Relaxed surfaces of ScSnAg (F-43m)

Miller indices refer to the conventional cell with roughly a = 6.5 Å. A slab's termination, or an adsorbate's site, needn't be the most stable one. Unless it was free, the lattice is the bulk crystal's, which may come from another functional.

A (100) slab (10 Ag, 10 Sc and 10 Sn atoms), relaxed in r2SCAN:
30
Lattice="6.4801 0 0 0 6.4801 0 0 0 31.1004" pbc="T T F"
Ag 1.62 4.86 7.763
Sn 6.402 0.078 8.989
Sn 3.318 3.162 8.989
Sc 3.422 0.182 9.143
Sc 6.298 3.058 9.143
Ag 1.62 1.62 10.701
Ag 4.86 4.86 10.701
Sn 3.245 0.004 12.316
Sc 6.478 0.002 12.304
Sc 3.242 3.238 12.304
Sn 6.476 3.236 12.316
Ag 4.86 1.62 13.935
Ag 1.62 4.86 13.923
Sn 0.001 0 15.55
Sc 3.237 0 15.55
Sc 0.003 3.24 15.55
Sn 3.239 3.24 15.55
Ag 1.62 1.62 17.178
Ag 4.86 4.86 17.166
Sc 3.242 3.242 18.797
Sn 6.476 3.244 18.784
Sn 3.245 6.476 18.784
Sc 6.478 6.478 18.797
Ag 4.86 1.62 20.4
Ag 1.62 4.86 20.399
Sc 6.298 3.422 21.957
Sc 3.422 6.298 21.957
Sn 3.318 3.318 22.111
Sn 6.402 6.402 22.111
Ag 1.62 1.62 23.337

A (100) slab (5 Ag, 5 Sc and 5 Sn atoms), relaxed in r2SCAN with the first 6 atoms held:
15
Lattice="4.5822 0 0 0 4.5822 0 0 0 29.4803" pbc="T T F"
Sn 0 0 12.31
Sc 2.291 2.291 12.31
Ag 0 2.291 13.93
Sc 0 0 15.55
Sn 2.291 2.291 15.55
Ag 2.291 0 17.17
Ag 0 2.291 7.466
Sn 2.291 2.291 8.972
Sc 0 0 9.168
Ag 2.291 0 10.692
Sn 0 0 18.782
Sc 2.291 2.291 18.806
Ag 0 2.291 20.393
Sc 0 0 22.012
Sn 2.291 2.291 22.085

A (111) slab (4 Ag, 4 Sc and 4 Sn atoms), relaxed in r2SCAN with the first 6 atoms held:
12
Lattice="4.5822 0 0 -2.2911 3.9683 0 0 0 27.9946" pbc="T T F"
Sc 2.291 1.323 11.191
Ag 0 0 12.127
Sn 0 2.646 13.062
Sc 0 0 14.933
Ag 0 2.646 15.868
Sn 2.291 1.323 16.803
Sc 0 2.646 7.671
Ag 2.291 1.323 8.284
Sn 0 0 9.333
Sc 0 2.646 18.685
Ag 2.291 1.323 19.663
Sn 0 0 20.167

A (110) slab (7 Ag, 7 Sc and 7 Sn atoms), relaxed in r2SCAN:
21
Lattice="4.5822 0 0 0 6.4801 0 0 0 28.6465" pbc="T T F"
Sn 0 6.336 7.285
Ag 2.291 1.48 7.437
Sc 0 3.219 7.588
Sc 2.291 0.036 9.734
Sn 2.291 3.272 9.694
Ag 0 4.907 9.775
Sn 0 0.042 12.045
Ag 2.291 1.669 12.025
Sc 0 3.271 12.035
Sc 2.291 0.051 14.323
Sn 2.291 3.291 14.323
Ag 0 4.898 14.323
Sn 0 0.042 16.602
Ag 2.291 1.669 16.621
Sc 0 3.271 16.611
Sc 2.291 0.036 18.912
Ag 0 4.907 18.871
Sn 2.291 3.272 18.952
Sc 0 3.219 21.058
Ag 2.291 1.48 21.209
Sn 0 6.336 21.361

A (331) slab (10 Ag, 10 Sc and 10 Sn atoms), relaxed in r2SCAN with the first 12 atoms held:
30
Lattice="4.5822 0 0 2.2911 9.9866 0 0 0 29.0231" pbc="T T F"
Sc 4.582 4.205 11.91
Ag 2.291 2.628 12.282
Sn 4.582 1.051 12.653
Sc 2.291 7.884 13.397
Ag 4.582 6.307 13.768
Sn 2.291 4.73 14.14
Sc 2.291 1.577 14.883
Ag 0 0 15.255
Sn 4.582 8.41 15.627
Sc 4.582 5.256 16.37
Ag 2.291 3.679 16.742
Sn 4.582 2.102 17.113
Ag 2.291 0.918 7.525
Sn 2.291 9.549 8.026
Sc 4.582 2.504 8.302
Sc 2.291 6.79 9.018
Ag 4.582 5.239 9.203
Sn 2.291 3.679 9.7
Sc 2.291 0.573 10.324
Ag 2.291 8.967 10.812
Sn 4.582 7.358 11.133
Sc 2.291 9.018 17.914
Ag 4.582 7.405 18.161
Sn 2.291 5.834 18.562
Sc 2.291 2.461 19.345
Ag 4.582 0.973 19.929
Sn 4.582 9.383 20.226
Sc 4.582 6.481 20.713
Ag 2.291 4.784 21.101
Sn 4.582 3.417 21.254
